Relaxed structures from a DFT study of a free-standing (100) film of 8 cation layers cut from cubic (Fm-3m) HfO2; bare

They can include metastable forms, forms that only their symmetry keeps from distorting, and reference structures, such as a clean host or a free molecule. Many lattices were held, and may come from another functional. Learned potentials proposed many of the starting structures, and made any amorphous part.

A film (16 Hf and 32 O atoms), relaxed in r2SCAN+rVV10:
48
Lattice="5.0398 0 0 0 5.0398 0 0 0 34.1" pbc="T T F"
O 3.867 1.162 7.002
O 1.347 3.682 7.001
Hf 2.607 2.424 7.943
Hf 0.087 4.943 7.943
O 1.356 1.154 8.877
O 3.877 3.674 8.876
O 3.866 1.166 9.597
O 1.346 3.686 9.597
Hf 0.031 2.48 10.567
Hf 2.551 5 10.568
O 1.298 1.219 11.565
O 3.818 3.739 11.565
O 3.814 1.223 12.16
O 1.295 3.743 12.16
Hf 2.555 2.483 13.167
Hf 0.035 5.003 13.168
O 1.289 1.229 14.186
O 3.81 3.748 14.186
O 3.81 1.228 14.735
O 1.29 3.749 14.735
Hf 0.036 2.483 15.757
Hf 2.555 5.003 15.757
O 1.295 1.224 16.781
O 3.815 3.745 16.781
O 3.816 1.225 17.319
O 1.295 3.745 17.319
Hf 2.558 2.485 18.343
Hf 0.038 5.005 18.343
O 1.29 1.233 19.365
O 3.81 3.753 19.365
O 3.81 1.234 19.914
O 1.29 3.754 19.914
Hf 0.037 2.486 20.932
Hf 2.557 5.006 20.933
O 1.298 1.228 21.94
O 3.818 3.748 21.94
O 3.822 1.225 22.535
O 1.303 3.745 22.535
Hf 2.561 2.491 23.533
Hf 0.041 5.011 23.532
O 1.351 1.18 24.504
O 3.869 3.703 24.504
O 3.881 1.173 25.223
O 1.361 3.69 25.223
Hf 0.094 2.439 26.158
Hf 2.614 4.959 26.156
O 1.355 1.179 27.099
O 3.875 3.7 27.099

A film (16 Hf and 32 O atoms), relaxed in r2SCAN+rVV10:
48
Lattice="5.0398 0 0 0 5.0398 0 0 0 34.1" pbc="T T F"
O 3.651 1.441 6.987
O 1.131 3.961 6.987
Hf 4.899 0.193 7.925
Hf 2.379 2.713 7.924
O 1.171 1.4 8.853
O 3.691 3.92 8.853
O 3.748 1.343 9.599
O 1.228 3.863 9.599
Hf 0.067 2.504 10.567
Hf 2.587 5.024 10.567
O 1.321 1.257 11.561
O 3.841 3.777 11.561
O 3.846 1.248 12.16
O 1.326 3.767 12.16
Hf 2.568 2.491 13.166
Hf 0.048 5.011 13.166
O 1.32 1.222 14.184
O 3.839 3.742 14.184
O 3.839 1.219 14.736
O 1.319 3.739 14.736
Hf 0.058 2.48 15.757
Hf 2.577 5 15.757
O 1.313 1.215 16.781
O 3.833 3.735 16.781
O 3.832 1.213 17.32
O 1.312 3.733 17.32
Hf 2.564 2.465 18.344
Hf 0.044 4.985 18.344
O 1.304 1.206 19.365
O 3.824 3.726 19.365
O 3.824 1.202 19.917
O 1.305 3.721 19.917
Hf 0.059 2.449 20.935
Hf 2.579 4.969 20.935
O 1.305 1.178 21.941
O 3.825 3.697 21.941
O 3.831 1.168 22.54
O 1.311 3.688 22.54
Hf 2.565 2.441 23.534
Hf 0.045 4.961 23.534
O 1.403 1.082 24.502
O 3.923 3.602 24.502
O 3.976 1.029 25.246
O 1.456 3.549 25.246
Hf 0.242 2.242 26.175
Hf 2.762 4.762 26.175
O 1.491 0.993 27.113
O 4.01 3.513 27.113

A film (16 Hf and 32 O atoms), relaxed in r2SCAN+rVV10 with its symmetry held:
48
Lattice="5.0398 0 0 0 5.0398 0 0 0 33.8" pbc="T T F"
O 1.26 3.78 7.008
O 3.78 3.78 7.008
Hf 2.52 2.813 8.135
Hf 0 4.747 8.135
O 1.26 1.26 9.166
O 3.78 1.26 9.166
O 1.26 3.78 9.501
O 3.78 3.78 9.501
Hf 2.52 0.084 10.586
Hf 0 2.436 10.586
O 1.26 1.26 11.811
O 3.78 1.26 11.811
O 1.26 3.78 11.909
O 3.78 3.78 11.909
Hf 2.52 2.564 13.125
Hf 0 4.995 13.125
O 1.26 1.26 14.359
O 3.78 1.26 14.359
O 1.26 3.78 14.405
O 3.78 3.78 14.405
Hf 2.52 0.02 15.64
Hf 0 2.5 15.64
O 1.26 1.26 16.89
O 3.78 1.26 16.89
O 1.26 3.78 16.91
O 3.78 3.78 16.91
Hf 2.52 2.54 18.16
Hf 0 5.02 18.16
O 1.26 1.26 19.395
O 3.78 1.26 19.395
O 1.26 3.78 19.441
O 3.78 3.78 19.441
Hf 2.52 0.044 20.675
Hf 0 2.476 20.675
O 1.26 1.26 21.891
O 3.78 1.26 21.891
O 1.26 3.78 21.989
O 3.78 3.78 21.989
Hf 2.52 2.604 23.214
Hf 0 4.956 23.214
O 1.26 1.26 24.299
O 3.78 1.26 24.299
O 1.26 3.78 24.634
O 3.78 3.78 24.634
Hf 2.52 0.293 25.665
Hf 0 2.227 25.665
O 1.26 1.26 26.792
O 3.78 1.26 26.792

A film (16 Hf and 32 O atoms), relaxed in r2SCAN+rVV10:
48
Lattice="5.0398 0 0 0 5.0398 0 0 0 33.6" pbc="T T F"
O 0.167 3.237 7.021
O 2.686 4.329 7.021
Hf 1.841 2.831 8.001
Hf 4.361 4.734 8.001
O 0.637 1.169 8.866
O 3.157 1.356 8.867
O 0.704 3.792 9.436
O 3.224 3.773 9.436
Hf 1.94 0.213 10.309
Hf 4.46 2.314 10.31
O 3.809 0.62 11.26
O 1.289 1.906 11.26
O 3.829 3.133 12.088
O 1.309 4.433 12.087
Hf 1.953 2.7 13.03
Hf 4.473 4.867 13.03
O 3.199 1.23 13.966
O 0.679 1.296 13.966
O 0.668 3.719 14.441
O 3.188 3.847 14.441
Hf 1.891 0.188 15.366
Hf 4.411 2.338 15.366
O 0.031 0.65 16.324
O 2.55 1.877 16.324
O 4.594 3.172 17.214
O 2.074 4.394 17.214
Hf 2.735 2.711 18.173
Hf 0.215 4.856 18.173
O 3.98 1.219 19.081
O 1.46 1.307 19.081
O 1.417 3.737 19.585
O 3.937 3.829 19.585
Hf 2.661 0.197 20.493
Hf 0.141 2.329 20.492
O 0.819 0.661 21.462
O 3.339 1.865 21.462
O 0.321 3.186 22.335
O 2.84 4.379 22.335
Hf 3.522 2.747 23.307
Hf 1.002 4.819 23.307
O 4.805 1.243 24.15
O 2.285 1.283 24.15
O 2.184 3.706 24.752
O 4.704 3.86 24.751
Hf 3.411 0.315 25.595
Hf 0.891 2.211 25.595
O 1.742 0.727 26.579
O 4.261 1.8 26.579
